Relaxed structures from a DFT study of these cases:
- an O dangling bond (backed by one Ge) with added H near the interface of GeO2 on Ge(001) (model 2)
- an O dangling bond (backed by one Ge) near the interface of GeO2 on Ge(001) (model 2)

They can include metastable forms and reference structures, such as a clean host or a free molecule. Learned potentials proposed many of the starting structures, and made any amorphous part.

A periodic cell (Ge124H5O64, net moment 1 μB), relaxed in r2SCAN:
193
Lattice="11.3532 0 0 0 11.3532 0 -0.3471 0.6245 28.2975" pbc="T T T"
O 11.115 2.535 0.048
O 6.188 8.167 -0.002
Ge 4.567 4.332 0.089
O 0.645 8.403 0.148
Ge 7.62 1.667 0.219
O 4.008 9.788 0.227
O 9.86 10.172 0.855
O 9.556 4.529 1.004
Ge 5.222 8.972 1.266
Ge 2.912 5.702 1.428
Ge 11.072 9.034 1.536
Ge 5.845 2.842 1.551
Ge 8.719 11.34 1.64
Ge 2.256 0.763 1.734
Ge 0.391 2.446 1.724
Ge 8.422 5.715 1.691
Ge 1.377 4.408 2.844
Ge 4.15 7.3 2.817
Ge 6.917 10.135 2.796
Ge 9.833 7.331 2.863
Ge 4.194 1.642 2.957
Ge 1.307 10.233 2.993
Ge 9.945 1.511 3.111
Ge 6.967 4.377 3.088
Ge 11.272 5.859 4.243
Ge 5.587 0.168 4.329
Ge 5.552 5.92 4.349
Ge 2.74 8.702 4.284
Ge 8.332 8.688 4.269
Ge 8.474 2.989 4.414
Ge 2.807 3.105 4.372
Ge 11.283 0.137 4.561
Ge 1.314 7.277 5.716
Ge 4.176 10.098 5.75
Ge 1.4 1.638 5.806
Ge 7.003 1.583 5.781
Ge 4.161 4.508 5.815
Ge 9.901 4.453 5.76
Ge 7.011 7.285 5.773
Ge 9.761 10.061 5.793
Ge 2.787 0.185 7.185
Ge 8.403 0.165 7.21
Ge -0.047 3.042 7.2
Ge 5.594 3.044 7.176
Ge 2.72 5.899 7.202
Ge 8.447 5.852 7.159
Ge 5.587 8.698 7.186
Ge 11.224 8.655 7.163
Ge 4.182 1.619 8.611
Ge 9.858 1.602 8.594
Ge 1.338 4.456 8.647
Ge 7.021 4.454 8.595
Ge 9.846 7.243 8.622
Ge 4.169 7.291 8.616
Ge 1.309 10.121 8.553
Ge 6.993 10.117 8.634
Ge 8.436 3.03 9.994
Ge 5.586 5.85 10.033
Ge 2.73 8.724 9.973
Ge 8.41 8.662 10.019
Ge -0.075 11.537 10.022
Ge 5.595 11.571 10.026
Ge 2.763 3.028 10.053
Ge -0.093 5.848 10.061
Ge 7.006 1.66 11.436
Ge 1.358 7.3 11.419
Ge 4.146 10.142 11.387
Ge 9.851 10.079 11.411
Ge 1.34 1.606 11.48
Ge 4.187 4.438 11.498
Ge 9.827 4.416 11.462
Ge 6.982 7.276 11.479
Ge 8.388 11.502 12.746
Ge -0.07 8.674 12.842
Ge 5.504 8.722 12.826
Ge -0.098 3.024 12.895
Ge 5.611 3.04 12.946
Ge 8.403 5.828 12.88
Ge 2.773 5.913 12.86
Ge 2.806 11.54 12.866
Ge 9.788 1.5 14.181
Ge 1.406 10.066 14.232
Ge 6.932 10.168 14.18
Ge 1.341 4.524 14.26
Ge 9.903 7.206 14.254
Ge 4.23 1.548 14.357
Ge 7.006 4.478 14.422
Ge 4.136 7.341 14.36
Ge 8.264 8.574 15.407
Ge -0.014 11.517 15.516
Ge 8.401 2.887 15.622
Ge 2.804 3.104 15.566
Ge -0.092 5.853 15.796
Ge 5.865 6.293 15.79
Ge 2.698 8.701 15.829
Ge 5.633 11.447 15.839
O 7.107 7.485 16.201
H 3.642 3.961 16.526
Ge 1.215 1.799 16.805
O 8.839 9.429 16.836
Ge 10.116 3.988 16.918
Ge 7.066 1.594 17.185
Ge 10.407 10.104 17.248
Ge 1.061 7.472 17.289
Ge 4.078 10.113 17.296
O 5.251 6.179 17.478
O 0.049 2.932 17.566
O 0 8.757 17.917
O 5.952 2.731 18.068
Ge 2.631 0.574 18.372
O 9.184 4.263 18.411
O 10.017 11.234 18.544
O 4.609 8.92 18.556
O 1.674 6.625 18.751
Ge 5.314 7.337 18.796
Ge 8.383 0.456 18.911
O 7.371 10.346 19.003
O 3.372 2.009 19.187
Ge 5.036 2.398 19.515
O 1.624 11.014 19.513
O 6.811 7.678 19.678
Ge 9.818 4.242 20.019
O 4.422 6.398 20.009
O 5.684 0.905 20.179
Ge 1.13 5.891 20.238
H 8.516 1.154 20.263
O 10.734 5.72 20.255
Ge 7.293 9.234 20.308
O 10.764 2.843 20.492
O 1.824 4.28 20.522
O 5.24 3.647 20.724
O 8.348 4.052 20.95
O 8.809 8.961 21.135
Ge 1.071 11.265 21.134
Ge 5.017 5.299 21.214
Ge 0.894 3.059 21.399
O 10.71 11.027 21.351
O 1.625 1.501 21.629
O 1.505 6.879 21.642
O 6.333 9.946 21.627
Ge 5.701 11.567 21.772
O 1.754 9.952 22.049
O 6.48 5.857 22.057
O 3.953 8.277 22.335
Ge 9.733 9.934 22.265
Ge 7.863 4.834 22.403
O 3.818 5.375 22.481
O 4.15 11.306 22.519
O 6.491 1.407 22.75
Ge 2.923 6.859 22.651
O 9.203 5.885 22.834
Ge 3.296 9.831 22.817
O 0.479 3.657 22.988
O 10.387 8.618 23.229
H 7.036 7.45 23.31
O 8.758 10.936 23.317
O 7.544 3.812 23.758
Ge 9.438 7.29 23.791
O 7.616 7.845 23.997
Ge 6.698 2.35 24.19
O 0.531 11.062 24.202
H 1.256 10.429 24.34
O 2.541 6.977 24.359
Ge 0.89 3.293 24.644
O 2.969 9.763 24.56
O 2.54 2.723 24.737
Ge 8.468 11.229 25.014
O 5.309 2.88 25.081
O 7.801 1.473 25.221
O 10.141 7.039 25.323
O 5.05 8.087 25.251
O -0.158 2.129 25.424
O 0.67 4.834 25.407
Ge 3.277 8.216 25.358
Ge 6.698 8.506 25.536
O 7.136 10.175 25.521
Ge 0.102 11.774 25.735
Ge 3.796 2.77 25.948
O 9.839 11.128 26.087
Ge 10.739 5.66 26.23
O 9.332 4.673 26.533
O 7.517 7.516 26.682
O 3.846 1.312 26.916
O 2.508 8.146 26.891
O 1.29 11.351 26.938
O 3.494 4.164 26.961
H 6.616 1.826 27.23
O 5.361 6.088 27.627
O 0.113 6.389 27.617
Ge 2.688 11.803 27.956
Ge 9.143 3.85 28.088
Ge 1.295 7.612 28.097
Ge 6.617 7.196 28.193

A periodic cell (Ge124H5O64, charge -1), relaxed in r2SCAN:
193
Lattice="11.3532 0 0 0 11.3532 0 -0.3471 0.6245 28.2975" pbc="T T T"
O 11.165 2.551 0.074
Ge 4.623 4.382 0.096
O 6.307 8.187 0.097
O 0.693 8.391 0.052
Ge 7.722 1.748 0.178
O 4.072 9.829 0.363
O 9.935 10.203 0.851
O 9.649 4.551 1.098
Ge 2.917 5.79 1.313
Ge 5.31 8.968 1.318
Ge 5.915 2.879 1.539
Ge 11.161 9.036 1.457
Ge 8.466 5.784 1.611
Ge 8.786 11.387 1.595
Ge 0.45 2.475 1.734
Ge 2.336 0.805 1.757
Ge 1.439 4.469 2.797
Ge 4.164 7.306 2.799
Ge 9.882 7.367 2.824
Ge 6.987 10.187 2.79
Ge 4.266 1.695 2.969
Ge 7.034 4.441 3.049
Ge 1.362 10.254 2.959
Ge 9.99 1.537 3.106
Ge -0.036 5.893 4.214
Ge 5.644 0.207 4.334
Ge 5.587 5.942 4.333
Ge 2.78 8.727 4.272
Ge 8.392 8.728 4.253
Ge 8.514 3.034 4.392
Ge 2.861 3.164 4.357
Ge -0.027 0.148 4.542
Ge 9.944 4.484 5.743
Ge 1.346 7.309 5.708
Ge 4.216 10.125 5.738
Ge 7.048 1.629 5.781
Ge 1.443 1.67 5.782
Ge 4.205 4.547 5.821
Ge 7.049 7.318 5.752
Ge 9.802 10.091 5.794
Ge 2.82 0.214 7.18
Ge 8.443 0.201 7.212
Ge -0.01 3.066 7.194
Ge 5.628 3.075 7.187
Ge 2.753 5.932 7.206
Ge 8.481 5.882 7.153
Ge 5.625 8.724 7.187
Ge 11.256 8.684 7.171
Ge 4.212 1.643 8.615
Ge 9.889 1.633 8.605
Ge 1.367 4.484 8.648
Ge 7.053 4.484 8.605
Ge 4.199 7.319 8.625
Ge 9.873 7.271 8.627
Ge 1.338 10.149 8.561
Ge 7.026 10.15 8.634
Ge 5.623 0.243 10.038
Ge 8.462 3.059 10.018
Ge 2.751 8.747 9.994
Ge 8.434 8.69 10.027
Ge -0.049 11.562 10.038
Ge 2.787 3.05 10.058
Ge -0.069 5.874 10.072
Ge 5.612 5.875 10.051
Ge 1.379 7.313 11.448
Ge 9.867 10.1 11.427
Ge 4.162 10.174 11.397
Ge 1.358 1.64 11.493
Ge 7.024 1.683 11.463
Ge 4.205 4.452 11.513
Ge 9.851 4.451 11.484
Ge 7.005 7.305 11.494
Ge 5.512 8.746 12.836
Ge 8.408 11.526 12.781
Ge -0.081 3.054 12.922
Ge 2.78 5.902 12.902
Ge 8.42 5.857 12.912
Ge -0.055 8.694 12.868
Ge 2.829 11.58 12.88
Ge 5.621 3.06 12.989
Ge 9.807 1.537 14.213
Ge 1.416 10.113 14.232
Ge 6.916 10.201 14.199
Ge 1.35 4.512 14.339
Ge 9.923 7.223 14.298
Ge 4.228 1.575 14.412
Ge 4.155 7.345 14.363
Ge 7.029 4.494 14.459
Ge 8.258 8.607 15.41
Ge 0.022 11.578 15.541
Ge 8.408 2.891 15.681
Ge 2.789 3.083 15.69
Ge 5.878 6.306 15.82
Ge 2.696 8.715 15.795
Ge -0.103 5.839 15.868
Ge 5.639 11.482 15.897
O 7.141 7.482 16.196
H 3.667 3.978 16.576
O 8.77 9.535 16.817
Ge 1.217 1.772 16.998
Ge 10.094 3.972 17.037
Ge 10.361 10.167 17.207
Ge 7.085 1.604 17.285
Ge 1.047 7.537 17.259
Ge 4.045 10.104 17.279
O 5.265 6.195 17.489
O 0.013 2.904 17.704
O -0.052 8.807 17.826
O 5.969 2.719 18.172
O 9.045 4.229 18.437
Ge 2.61 0.414 18.543
O 4.661 8.937 18.481
O 10.038 11.311 18.496
O 1.678 6.837 18.765
Ge 5.331 7.353 18.826
Ge 8.426 0.5 19.015
O 7.371 10.435 19.118
O 3.54 1.723 19.288
O 6.838 7.719 19.648
Ge 5.102 2.377 19.659
O 1.704 10.776 19.703
O 10.527 6.072 19.86
O 4.378 6.497 20.01
Ge 9.494 4.664 20.068
Ge 0.901 6.118 20.165
H 8.67 1.284 20.287
O 1.454 4.45 20.326
Ge 7.278 9.246 20.385
O 6.063 1.216 20.565
O 4.854 3.741 20.678
O 10.28 3.353 20.925
O 7.992 4.916 20.866
O 1.259 1.712 21.057
O 8.815 8.992 21.129
Ge 0.878 11.365 21.137
Ge 4.741 5.36 21.284
O 10.54 11.04 21.265
Ge 0.622 3.286 21.351
O 1.108 7.01 21.659
O 6.239 9.895 21.651
O 3.871 11.293 21.843
Ge 5.6 11.502 21.871
H 9.715 6.848 22.066
O 3.453 8.489 22.051
O 3.333 5.504 22.301
Ge 9.666 9.941 22.341
O 6.014 5.742 22.401
Ge 7.5 4.819 22.565
Ge 2.597 7.053 22.598
O 1.433 10.527 22.563
Ge 3.091 10.048 22.78
O 7.116 3.136 22.878
O 0.771 3.714 23.026
O 8.723 11.116 23.257
O 10.373 8.82 23.432
O 5.87 0.738 23.482
Ge 9.414 7.076 23.527
O 8.574 5.394 23.756
O 7.871 7.986 23.865
Ge 6.6 2.151 24.202
O 2.526 7.237 24.339
H 0.119 9.336 24.526
O 3.504 9.977 24.481
O 0.314 1.358 24.617
Ge 1.079 2.933 24.553
O 2.797 2.637 24.724
O 10.67 6.67 24.727
Ge 8.489 11.238 24.991
O 7.896 1.535 25.202
O 0.774 9.733 25.167
O 5.517 3.013 25.281
O 5.233 8.009 25.275
Ge 3.511 8.387 25.261
Ge 6.951 8.437 25.259
O 7.235 10.153 25.568
O 0.58 4.111 25.719
Ge 0.276 11.302 25.7
Ge 3.946 2.796 26.013
Ge 10.906 5.513 25.971
O 9.896 11.167 26.038
O 9.391 4.86 26.594
O 7.636 7.542 26.616
O 2.787 8.282 26.858
O 4.012 1.358 27.035
O 3.529 4.173 27.015
O 1.321 11.64 27.075
H 6.719 1.873 27.208
O 0.386 6.392 27.248
O 5.449 6.09 27.64
Ge 1.418 7.679 27.83
Ge 2.808 11.852 28.003
Ge 9.245 3.962 28.083
Ge 6.715 7.244 28.063

A periodic cell (Ge124H5O64, charge -1), relaxed in r2SCAN:
193
Lattice="11.3532 0 0 0 11.3532 0 -0.3471 0.6245 28.2975" pbc="T T T"
O 11.164 2.441 0.044
Ge 4.635 4.286 0.056
Ge 7.668 1.626 0.169
O 0.786 8.415 0.154
O 4.052 9.706 0.219
O 6.384 8.094 0.302
O 9.904 10.125 0.865
O 9.611 4.392 1.077
Ge 2.928 5.698 1.299
Ge 5.228 8.923 1.329
Ge 5.887 2.788 1.53
Ge 11.136 8.977 1.498
Ge 8.476 5.675 1.578
Ge 8.744 11.295 1.602
Ge 2.326 0.693 1.714
Ge 0.443 2.379 1.712
Ge 1.432 4.381 2.771
Ge 4.12 7.236 2.801
Ge 9.865 7.27 2.805
Ge 6.934 10.119 2.795
Ge 4.239 1.6 2.947
Ge 7.013 4.371 3.02
Ge 1.33 10.193 2.98
Ge 9.963 1.467 3.085
Ge -0.043 5.813 4.193
Ge 8.362 8.64 4.222
Ge 5.618 0.143 4.339
Ge 2.84 3.078 4.333
Ge 5.571 5.876 4.31
Ge 2.742 8.653 4.277
Ge 8.489 2.966 4.371
Ge -0.056 11.448 4.541
Ge 9.926 4.413 5.718
Ge 1.318 7.231 5.703
Ge 7.029 7.245 5.734
Ge 4.191 10.052 5.727
Ge 1.421 1.607 5.77
Ge 7.026 1.567 5.77
Ge 4.185 4.473 5.789
Ge 9.772 10.014 5.766
Ge 8.465 5.813 7.128
Ge -0.029 3.003 7.174
Ge 5.607 3.014 7.167
Ge 2.737 5.856 7.183
Ge 11.229 8.615 7.153
Ge 5.607 8.655 7.165
Ge 2.796 11.5 7.16
Ge 8.421 11.482 7.187
Ge 1.319 10.084 8.536
Ge 4.187 1.58 8.589
Ge 9.873 1.564 8.572
Ge 1.346 4.417 8.626
Ge 7.033 4.424 8.579
Ge 4.183 7.249 8.596
Ge 9.849 7.203 8.606
Ge 7.004 10.084 8.61
Ge 2.767 2.986 10.036
Ge 8.448 2.995 9.977
Ge -0.085 5.81 10.046
Ge 5.595 5.816 10.027
Ge 8.412 8.625 10.001
Ge 2.741 8.683 9.959
Ge -0.066 11.499 10.008
Ge 5.596 11.531 10.008
Ge 7.005 1.624 11.411
Ge 9.832 4.384 11.449
Ge 1.37 7.254 11.406
Ge 9.854 10.035 11.39
Ge 4.146 10.105 11.376
Ge 1.341 1.573 11.468
Ge 4.183 4.397 11.484
Ge 6.984 7.248 11.47
Ge 8.385 11.466 12.719
Ge -0.06 8.629 12.824
Ge 5.503 8.69 12.827
Ge -0.096 2.996 12.889
Ge 5.611 3.002 12.936
Ge 8.407 5.8 12.871
Ge 2.768 5.862 12.872
Ge 2.801 11.504 12.857
Ge 9.775 1.469 14.152
Ge 9.92 7.165 14.247
Ge 1.394 10.028 14.219
Ge 6.925 10.154 14.17
Ge 4.223 1.513 14.346
Ge 1.326 4.48 14.294
Ge 7.002 4.449 14.404
Ge 4.13 7.304 14.359
Ge 8.282 8.56 15.368
Ge -0.047 11.478 15.489
Ge 8.39 2.848 15.598
Ge 2.784 3.036 15.588
Ge -0.125 5.803 15.848
Ge 5.875 6.266 15.784
Ge 2.677 8.66 15.825
Ge 5.636 11.436 15.845
O 7.156 7.427 16.123
H 3.634 3.904 16.526
Ge 1.194 1.708 16.82
O 8.81 9.394 16.825
Ge 10.081 3.899 16.961
Ge 7.043 1.61 17.201
Ge 10.361 10.1 17.237
Ge 1.027 7.455 17.312
Ge 4.059 10.087 17.265
O 5.322 6.18 17.476
O 0.044 2.86 17.563
O -0.003 8.786 17.889
O 5.923 2.755 18.04
Ge 2.612 0.493 18.395
O 9.075 3.987 18.417
O 4.595 8.891 18.489
O 9.976 11.252 18.507
O 1.593 6.656 18.79
Ge 5.329 7.33 18.821
Ge 8.339 0.45 18.919
O 3.334 2.017 19.006
O 7.287 10.376 18.964
Ge 4.961 2.426 19.474
O 1.764 10.929 19.628
O 6.764 7.76 19.755
O 4.379 6.361 19.922
O 10.555 5.685 19.991
Ge 9.658 4.182 20.052
O 5.57 0.945 20.178
Ge 0.931 5.881 20.233
H 8.491 1.138 20.271
O 1.636 4.26 20.419
Ge 7.231 9.341 20.359
O 10.612 2.829 20.636
O 5.025 3.639 20.701
O 8.17 4.114 20.943
O 8.829 9.202 21.021
Ge 4.82 5.288 21.232
Ge 1.289 11.235 21.285
Ge 0.814 3.064 21.421
O 10.949 10.899 21.419
O 1.673 1.565 21.595
H 3.444 7.999 21.603
O 6.272 10.117 21.626
O 1.143 6.766 21.706
Ge 5.789 11.785 21.832
O 6.268 5.811 22.054
O 2.264 10.136 22.208
Ge 9.781 9.956 22.289
Ge 7.742 4.964 22.405
O 3.535 5.412 22.385
Ge 2.735 7.012 22.477
O 6.781 1.65 22.578
O 9.117 5.989 22.705
O 4.402 11.796 22.896
O 0.495 3.672 23.023
O 10.343 8.589 23.19
Ge 3.6 10.31 23.34
O 8.858 11.045 23.304
O 4.548 8.883 23.553
O 7.556 3.975 23.829
Ge 9.273 7.344 23.789
O 7.617 7.928 23.962
Ge 6.794 2.442 24.143
O 2.495 7.274 24.189
O 0.549 10.984 24.272
H 1.333 10.43 24.499
Ge 0.912 3.274 24.667
O 2.536 2.628 24.766
O 5.323 2.812 25.002
O 2.92 10.134 24.981
Ge 8.451 11.24 24.998
O 7.836 1.52 25.189
O 10.181 6.963 25.203
Ge 3.498 8.389 25.167
O -0.183 2.116 25.385
Ge 6.746 8.501 25.385
O 0.755 4.778 25.512
O 7.107 10.227 25.489
Ge 0.071 11.77 25.748
Ge 3.845 2.707 25.912
O 5.117 8.087 25.889
O 9.805 11.154 26.112
Ge 10.773 5.674 26.178
O 9.38 4.67 26.555
O 7.627 7.636 26.658
O 2.538 8.068 26.698
O 3.901 1.269 26.926
O 3.574 4.102 26.941
O 1.198 11.479 27.062
H 6.647 1.763 27.198
O 0.084 6.452 27.584
O 5.548 5.934 27.659
Ge 1.38 7.624 27.899
Ge 2.735 11.729 27.916
Ge 9.214 3.8 28.067
Ge 6.724 7.181 28.079

A periodic cell (Ge124H5O64, charge -1), relaxed in r2SCAN:
193
Lattice="11.3532 0 0 0 11.3532 0 -0.3471 0.6245 28.2975" pbc="T T T"
O 11.174 2.523 0.075
Ge 4.603 4.336 0.111
O 6.268 8.184 0.11
Ge 7.702 1.696 0.156
O 0.779 8.468 0.184
O 4.01 9.788 0.346
O 9.927 10.2 0.875
O 9.598 4.513 1.022
Ge 5.263 8.972 1.323
Ge 2.937 5.752 1.361
Ge 5.918 2.848 1.538
Ge 11.137 9.044 1.532
Ge 8.441 5.737 1.6
Ge 8.762 11.371 1.611
Ge 2.302 0.77 1.739
Ge 0.434 2.459 1.746
Ge 1.419 4.45 2.812
Ge 4.163 7.296 2.824
Ge 9.854 7.331 2.82
Ge 6.96 10.171 2.796
Ge 4.244 1.661 2.945
Ge 1.343 10.252 3.007
Ge 9.971 1.524 3.115
Ge 7.025 4.409 3.059
Ge 11.297 5.874 4.223
Ge 8.369 8.699 4.248
Ge 5.621 0.19 4.335
Ge 5.586 5.922 4.343
Ge 2.765 8.708 4.292
Ge 8.502 3.012 4.409
Ge 2.85 3.135 4.35
Ge -0.044 0.15 4.569
Ge 1.331 7.285 5.716
Ge 4.207 10.105 5.747
Ge 7.031 1.604 5.785
Ge 1.436 1.661 5.795
Ge 4.195 4.519 5.815
Ge 9.934 4.465 5.754
Ge 7.042 7.298 5.762
Ge 9.785 10.066 5.79
Ge 2.812 0.197 7.183
Ge 8.429 0.173 7.212
Ge -0.015 3.052 7.205
Ge 5.618 3.054 7.187
Ge 2.744 5.904 7.203
Ge 8.474 5.864 7.161
Ge 5.618 8.704 7.191
Ge 11.242 8.663 7.172
Ge 4.206 1.623 8.617
Ge 9.885 1.607 8.599
Ge 7.046 4.461 8.602
Ge 9.867 7.25 8.633
Ge 4.193 7.293 8.62
Ge 1.33 10.131 8.554
Ge 7.02 10.126 8.64
Ge 1.363 4.464 8.656
Ge 5.62 0.223 10.037
Ge 8.461 3.035 10.007
Ge 5.607 5.85 10.046
Ge 2.746 8.728 9.979
Ge 8.43 8.667 10.033
Ge -0.054 11.538 10.034
Ge 2.784 3.026 10.063
Ge -0.072 5.854 10.075
Ge 1.378 7.301 11.434
Ge 4.158 10.149 11.386
Ge 9.869 10.078 11.427
Ge 1.356 1.61 11.492
Ge 7.032 1.66 11.454
Ge 4.206 4.428 11.512
Ge 9.85 4.421 11.479
Ge 7.002 7.274 11.49
Ge 5.508 8.72 12.82
Ge 8.416 11.509 12.775
Ge -0.082 3.023 12.918
Ge 8.422 5.826 12.906
Ge 2.779 5.896 12.88
Ge -0.052 8.669 12.866
Ge 2.825 11.545 12.877
Ge 5.635 3.035 12.978
Ge 9.811 1.508 14.224
Ge 1.421 10.074 14.241
Ge 6.926 10.165 14.172
Ge 1.346 4.511 14.305
Ge 9.933 7.187 14.29
Ge 4.247 1.538 14.387
Ge 4.151 7.329 14.352
Ge 7.04 4.463 14.458
Ge 8.273 8.58 15.388
Ge 0.033 11.544 15.547
Ge 2.824 3.099 15.61
Ge 8.426 2.872 15.694
Ge 5.885 6.29 15.788
Ge 2.689 8.669 15.818
Ge -0.108 5.798 15.868
Ge 5.655 11.43 15.87
O 7.145 7.465 16.175
H 3.692 3.98 16.519
O 8.799 9.527 16.772
Ge 1.265 1.791 16.897
Ge 10.104 3.94 17.078
Ge 10.388 10.126 17.232
Ge 7.091 1.552 17.253
Ge 1.044 7.461 17.294
Ge 4.062 10.068 17.277
O 5.24 6.178 17.438
O 0.071 2.884 17.663
O -0.065 8.734 17.844
O 5.925 2.637 18.103
Ge 2.647 0.471 18.437
O 9.09 4.157 18.49
O 4.602 8.886 18.509
O 10.012 11.248 18.519
O 1.667 6.708 18.774
Ge 5.294 7.294 18.812
Ge 8.389 0.434 19.001
O 7.34 10.357 19.064
O 3.509 1.728 19.334
O 1.533 10.928 19.471
Ge 5.117 2.327 19.628
O 6.815 7.66 19.609
O 10.594 5.892 19.961
O 4.368 6.357 19.952
Ge 9.531 4.495 20.172
Ge 0.968 5.936 20.2
H 8.615 1.194 20.29
Ge 7.267 9.181 20.344
O 1.569 4.283 20.391
O 6.033 1.094 20.483
O 4.991 3.661 20.682
O 10.418 3.097 20.8
O 8.02 4.563 20.95
O 8.825 8.971 21.068
Ge 0.923 11.276 21.074
Ge 4.927 5.296 21.24
O 10.567 11.092 21.302
O 1.419 1.558 21.44
Ge 0.694 3.135 21.412
O 6.282 9.84 21.649
O 1.284 6.83 21.676
O 3.883 11.123 21.801
Ge 5.604 11.437 21.838
O 1.504 9.938 22.029
O 3.75 8.189 22.119
O 6.218 5.906 22.19
O 3.556 5.283 22.346
Ge 9.692 9.926 22.261
Ge 2.765 6.795 22.606
Ge 3.138 9.758 22.564
Ge 7.652 4.952 22.719
O 9.275 5.924 22.695
O 7.184 3.152 22.867
O 0.632 3.719 23.055
O 10.443 8.656 23.172
O 8.735 10.974 23.296
O 5.856 0.724 23.429
Ge 9.426 7.312 23.701
O 7.794 7.995 23.928
Ge 6.595 2.164 24.126
H 7.511 5.173 24.245
O 0.673 11.224 24.19
O 2.584 7.01 24.341
O 3.086 9.803 24.345
H 1.394 10.582 24.307
Ge 1.015 3.316 24.695
O 2.645 2.679 24.792
Ge 8.477 11.235 25.007
O 7.862 1.514 25.169
O 5.454 2.943 25.238
O 10.285 7.047 25.197
Ge 3.404 8.29 25.225
O 5.149 8.159 25.295
Ge 6.883 8.478 25.329
O -0.069 2.201 25.502
O 0.846 4.834 25.518
O 7.243 10.167 25.655
Ge 0.152 11.831 25.73
Ge 3.901 2.757 25.994
O 9.903 11.171 26.046
Ge 10.851 5.732 26.148
O 9.457 4.722 26.52
O 7.541 7.503 26.633
O 2.558 8.308 26.759
O 3.935 1.299 26.991
O 3.508 4.11 27.047
O 1.334 11.376 26.955
H 6.69 1.812 27.191
O 5.348 6.116 27.637
O 0.17 6.5 27.567
Ge 9.238 3.887 28.042
Ge 1.399 7.696 27.964
Ge 2.731 11.795 27.961
Ge 6.643 7.224 28.099
